Relaxed structures: P63/mmc Zn(0001) on I-42d AgGaSe2(101)

12 cells of Zn(0001) on 2 of AgGaSe2(101), with [5-4-10] along [11-1]; the film is strained by +4.8% and −0.7% in the plane and −4.6% along its normal. The learned potential PET-MAD placed the film on the substrate, for up to three pairs of terminations. DFT then relaxed up to 6 Å on each side of the interface, with the rest of the substrate held and the rest of the film rigid, and the same atoms of each slab alone.

The interface (Ag20Ga20Se40Zn60), relaxed in r2SCAN+rVV10:
140
Lattice="-2.9908 6.2408 0 -8.9723 -6.2408 0 0 0 50.4" pbc="T T F"
Se -10.371 -2.275 7.225
Se -4.39 -2.275 7.225
Se -7.354 -4.644 8.045
Se -4.364 1.597 8.045
Ga -9.325 -0.515 8.315
Ga -3.344 -0.515 8.315
Ga -5.98 -2.857 8.9
Ga -2.99 3.384 8.9
Se -7.338 -0.884 9.529
Se -1.356 -0.884 9.529
Ag -8.812 -5.023 10.201
Ag -5.821 1.218 10.201
Se -7.69 2.935 10.92
Se -1.709 2.935 10.92
Ag -8.972 -1.395 11.54
Ag -2.991 -1.395 11.54
Se -10.468 0.619 12.395
Se -4.486 0.619 12.395
Ga -5.981 -3.792 12.89
Ga -2.991 2.449 12.89
Se -7.293 -1.873 13.546
Se -4.302 4.367 13.546
Ga -8.972 -6.196 14.202
Ga -5.981 0.045 14.202
Se -7.477 1.875 14.697
Se -1.495 1.875 14.697
Ag -8.972 -2.359 15.515
Ag -5.981 3.882 15.515
Se -10.652 -0.44 16.171
Se -4.67 -0.44 16.171
Ag -8.972 1.478 16.827
Ag -2.991 1.478 16.827
Se -7.477 -2.756 17.645
Se -4.486 3.485 17.645
Ga -5.982 -0.925 18.14
Ga -2.991 5.315 18.14
Se -7.293 0.993 18.796
Se -1.311 0.993 18.796
Ga -8.972 -3.329 19.452
Ga -5.981 2.912 19.452
Se -10.468 -1.499 19.947
Se -4.486 -1.499 19.947
Ag -8.972 0.508 20.765
Ag -2.991 0.508 20.765
Se -7.661 -3.814 21.421
Se -4.67 2.426 21.421
Ag -5.981 -1.896 22.077
Ag -2.991 4.345 22.077
Se -7.477 0.111 22.895
Se -1.495 0.111 22.895
Ga -8.972 -4.3 23.39
Ga -5.981 1.941 23.39
Se -10.284 -2.381 24.046
Se -4.302 -2.381 24.046
Ga -8.972 -0.463 24.702
Ga -2.991 -0.463 24.702
Se -7.477 -4.873 25.197
Se -4.486 1.368 25.197
Ag -5.981 -2.866 26.015
Ag -2.991 3.374 26.015
Se -7.661 -0.948 26.671
Se -1.679 -0.948 26.671
Ag -8.865 -5.387 27.374
Ag -5.822 0.801 27.38
Se -7.32 2.901 27.953
Se -1.454 2.871 28.088
Ga -8.936 -1.544 28.646
Ga -2.94 -1.484 28.65
Se -10.291 0.333 29.398
Se -4.349 0.325 29.463
Ga -5.849 -3.965 29.7
Ga -3.021 2.321 29.855
Se -7.189 -2.022 30.28
Se -4.317 4.305 30.398
Se -7.487 1.549 31.517
Se -1.674 1.733 31.765
Ag -11.121 0.002 31.93
Ag -5.302 -0.217 31.976
Ag -8.288 -3.257 32.228
Ag -6.223 3.812 32.161
Zn -2.33 -0.051 33.419
Zn -9.147 0.92 33.4
Zn -2.365 2.877 33.958
Zn -9.173 -1.607 34.14
Zn -6.604 -2.822 34.219
Zn -4.462 -1.292 34.246
Zn -4.627 1.312 34.188
Zn -6.921 -0.248 34.261
Zn -7.085 2.353 34.254
Zn -4.766 3.855 34.325
Zn -2.742 5.442 34.302
Zn -8.649 -4.483 34.396
Zn -1.52 1.576 36.256
Zn -10.678 -2.048 36.444
Zn -3.698 0.066 36.434
Zn -8.776 2.11 36.397
Zn -8.189 -3.035 36.543
Zn -5.986 -1.477 36.526
Zn -8.485 -0.452 36.526
Zn -10.962 0.542 36.543
Zn -6.235 1.118 36.512
Zn -3.929 2.641 36.522
Zn -6.469 3.728 36.537
Zn -4.223 5.239 36.558
Zn -8.867 -4.443 38.749
Zn -6.624 -2.883 38.749
Zn -9.117 -1.843 38.749
Zn -4.381 -1.323 38.749
Zn -6.874 -0.283 38.749
Zn -2.138 0.237 38.749
Zn -9.366 0.757 38.749
Zn -4.63 1.277 38.749
Zn -7.123 2.317 38.749
Zn -2.387 2.838 38.749
Zn -4.88 3.878 38.749
Zn -2.637 5.438 38.749
Zn -8.23 -3.058 40.976
Zn -10.722 -2.018 40.976
Zn -5.987 -1.498 40.976
Zn -8.479 -0.458 40.976
Zn -3.743 0.062 40.976
Zn -10.971 0.583 40.976
Zn -6.236 1.102 40.976
Zn -1.5 1.623 40.976
Zn -8.728 2.143 40.976
Zn -3.993 2.663 40.976
Zn -6.485 3.703 40.976
Zn -4.242 5.263 40.976
Zn -8.872 -4.435 43.289
Zn -6.629 -2.875 43.289
Zn -9.121 -1.834 43.289
Zn -4.386 -1.314 43.289
Zn -6.878 -0.274 43.289
Zn -2.143 0.246 43.289
Zn -9.37 0.766 43.289
Zn -4.635 1.286 43.289
Zn -7.127 2.326 43.289
Zn -2.392 2.846 43.289
Zn -4.884 3.886 43.289
Zn -2.641 5.447 43.289

The strained slab of P63/mmc Zn(0001) alone (Zn60), relaxed in r2SCAN+rVV10:
60
Lattice="-2.9908 6.2408 0 -8.9723 -6.2408 0 0 0 22.4" pbc="T T F"
Zn -8.853 -4.46 6.61
Zn -6.61 -2.9 6.61
Zn -9.102 -1.859 6.61
Zn -4.367 -1.339 6.61
Zn -6.859 -0.299 6.61
Zn -2.124 0.221 6.61
Zn -9.352 0.741 6.61
Zn -4.616 1.261 6.61
Zn -7.109 2.301 6.61
Zn -2.373 2.821 6.61
Zn -4.865 3.861 6.61
Zn -2.622 5.421 6.61
Zn -8.219 -3.078 8.96
Zn -10.711 -2.038 8.96
Zn -5.976 -1.518 8.96
Zn -8.468 -0.478 8.96
Zn -3.733 0.042 8.96
Zn -10.961 0.562 8.96
Zn -6.225 1.082 8.96
Zn -1.49 1.602 8.96
Zn -8.718 2.122 8.96
Zn -3.982 2.642 8.96
Zn -6.474 3.683 8.96
Zn -4.231 5.243 8.96
Zn -8.868 -4.466 11.199
Zn -6.625 -2.906 11.199
Zn -9.118 -1.866 11.199
Zn -4.382 -1.346 11.199
Zn -6.875 -0.306 11.199
Zn -2.139 0.214 11.199
Zn -9.367 0.734 11.199
Zn -4.631 1.254 11.199
Zn -7.124 2.294 11.199
Zn -2.388 2.814 11.199
Zn -4.881 3.855 11.199
Zn -2.638 5.415 11.199
Zn -8.231 -3.081 13.426
Zn -10.723 -2.041 13.426
Zn -5.988 -1.521 13.426
Zn -8.48 -0.481 13.426
Zn -3.744 0.039 13.426
Zn -10.972 0.559 13.426
Zn -6.237 1.079 13.426
Zn -1.501 1.599 13.426
Zn -8.729 2.119 13.426
Zn -3.994 2.639 13.426
Zn -6.486 3.68 13.426
Zn -4.243 5.24 13.426
Zn -8.873 -4.458 15.739
Zn -6.63 -2.898 15.739
Zn -9.122 -1.858 15.739
Zn -4.387 -1.338 15.739
Zn -6.879 -0.297 15.739
Zn -2.143 0.223 15.739
Zn -9.371 0.743 15.739
Zn -4.636 1.263 15.739
Zn -7.128 2.303 15.739
Zn -2.393 2.823 15.739
Zn -4.885 3.863 15.739
Zn -2.642 5.423 15.739

The interface (Ag20Ga20Se40Zn60), relaxed in r2SCAN+rVV10:
140
Lattice="-2.9908 6.2408 0 -8.9723 -6.2408 0 0 0 50.4" pbc="T T F"
Se -8.079 0.16 7.128
Se -2.098 0.16 7.128
Ag -6.172 -1.287 7.674
Ag -3.182 4.954 7.674
Ag -9.279 -4.776 8.461
Ag -6.289 1.465 8.461
Se -10.332 -2.358 8.954
Se -4.35 -2.357 8.954
Ga -8.891 -0.385 9.289
Ga -2.909 -0.385 9.289
Se -7.261 -4.753 10.063
Se -4.271 1.488 10.063
Ga -5.976 -2.797 10.704
Ga -2.985 3.444 10.704
Se -7.48 -0.981 11.188
Se -1.499 -0.981 11.188
Ag -8.972 -5.225 12.009
Ag -5.981 1.016 12.009
Se -7.661 2.934 12.665
Se -1.679 2.934 12.665
Ag -8.972 -1.388 13.321
Ag -2.991 -1.388 13.321
Se -10.468 0.619 14.139
Se -4.486 0.619 14.139
Ga -5.981 -3.792 14.634
Ga -2.991 2.449 14.634
Se -7.293 -1.873 15.29
Se -4.302 4.367 15.29
Ga -8.972 -6.196 15.946
Ga -5.981 0.045 15.946
Se -7.477 1.875 16.441
Se -1.495 1.875 16.441
Ag -8.972 -2.359 17.259
Ag -5.981 3.882 17.259
Se -10.652 -0.44 17.915
Se -4.67 -0.44 17.915
Ag -8.972 1.478 18.571
Ag -2.991 1.478 18.571
Se -7.477 -2.756 19.389
Se -4.486 3.485 19.389
Ga -5.982 -0.925 19.884
Ga -2.991 5.315 19.884
Se -7.293 0.993 20.54
Se -1.311 0.993 20.54
Ga -8.972 -3.329 21.196
Ga -5.981 2.912 21.196
Se -10.468 -1.499 21.691
Se -4.486 -1.499 21.691
Ag -8.972 0.508 22.509
Ag -2.991 0.508 22.509
Se -7.661 -3.814 23.165
Se -4.67 2.426 23.165
Ag -5.981 -1.896 23.821
Ag -2.991 4.345 23.821
Se -7.477 0.111 24.639
Se -1.495 0.111 24.639
Ga -8.972 -4.3 25.134
Ga -5.981 1.941 25.134
Se -10.284 -2.381 25.79
Se -4.302 -2.381 25.79
Ga -8.972 -0.463 26.446
Ga -2.991 -0.463 26.446
Se -7.477 -4.873 26.941
Se -4.486 1.368 26.941
Ag -6.075 -2.799 27.718
Ag -3 3.372 27.758
Se -7.681 -0.867 28.427
Se -1.647 -0.903 28.38
Ag -8.942 -5.213 29.09
Ag -5.796 0.92 29.182
Se -7.442 2.907 29.718
Se -1.505 2.976 29.89
Ga -3.061 -1.449 30.24
Ga -9.039 -1.399 30.358
Se -10.293 0.538 31.091
Se -4.269 0.36 31.21
Ga -5.713 -3.865 31.722
Ga -2.734 2.175 31.855
Se -7.288 -1.862 31.966
Se -4.489 4.034 31.961
Zn -10.585 0.489 33.664
Zn -1.113 1.619 33.892
Zn -6.008 3.598 34.004
Zn -7.961 -3.207 34.12
Zn -8.17 2.077 34.113
Zn -3.755 5.303 34.121
Zn -8.034 -0.489 34.192
Zn -5.36 -1.534 34.341
Zn -3.28 -0.034 34.324
Zn -10.311 -1.959 34.411
Zn -5.722 1.038 34.369
Zn -3.489 2.578 34.486
Zn -6.179 -2.966 36.415
Zn -8.624 -1.883 36.503
Zn -4.445 3.886 36.525
Zn -6.406 -0.346 36.606
Zn -1.633 0.24 36.553
Zn -8.921 0.709 36.581
Zn -6.665 2.3 36.59
Zn -1.864 2.815 36.607
Zn -8.377 -4.487 36.658
Zn -3.901 -1.365 36.747
Zn -11.143 -0.798 36.677
Zn -4.147 1.221 36.675
Zn -7.737 -3.09 38.904
Zn -10.23 -2.05 38.904
Zn -5.494 -1.53 38.904
Zn -7.987 -0.49 38.904
Zn -3.251 0.03 38.904
Zn -10.479 0.55 38.904
Zn -5.744 1.07 38.904
Zn -1.008 1.59 38.904
Zn -8.236 2.111 38.904
Zn -3.5 2.631 38.904
Zn -5.993 3.671 38.904
Zn -3.75 5.231 38.904
Zn -8.375 -4.476 41.131
Zn -6.132 -2.915 41.131
Zn -8.624 -1.875 41.131
Zn -3.889 -1.355 41.131
Zn -11.117 -0.835 41.131
Zn -6.381 -0.315 41.131
Zn -1.646 0.205 41.131
Zn -8.874 0.725 41.131
Zn -4.138 1.245 41.131
Zn -6.631 2.285 41.131
Zn -1.895 2.805 41.131
Zn -4.388 3.846 41.131
Zn -7.733 -3.099 43.444
Zn -10.225 -2.059 43.444
Zn -5.49 -1.539 43.444
Zn -7.982 -0.499 43.444
Zn -3.247 0.022 43.444
Zn -10.475 0.542 43.444
Zn -5.739 1.062 43.444
Zn -1.004 1.582 43.444
Zn -8.232 2.102 43.444
Zn -3.496 2.622 43.444
Zn -5.988 3.662 43.444
Zn -3.745 5.222 43.444
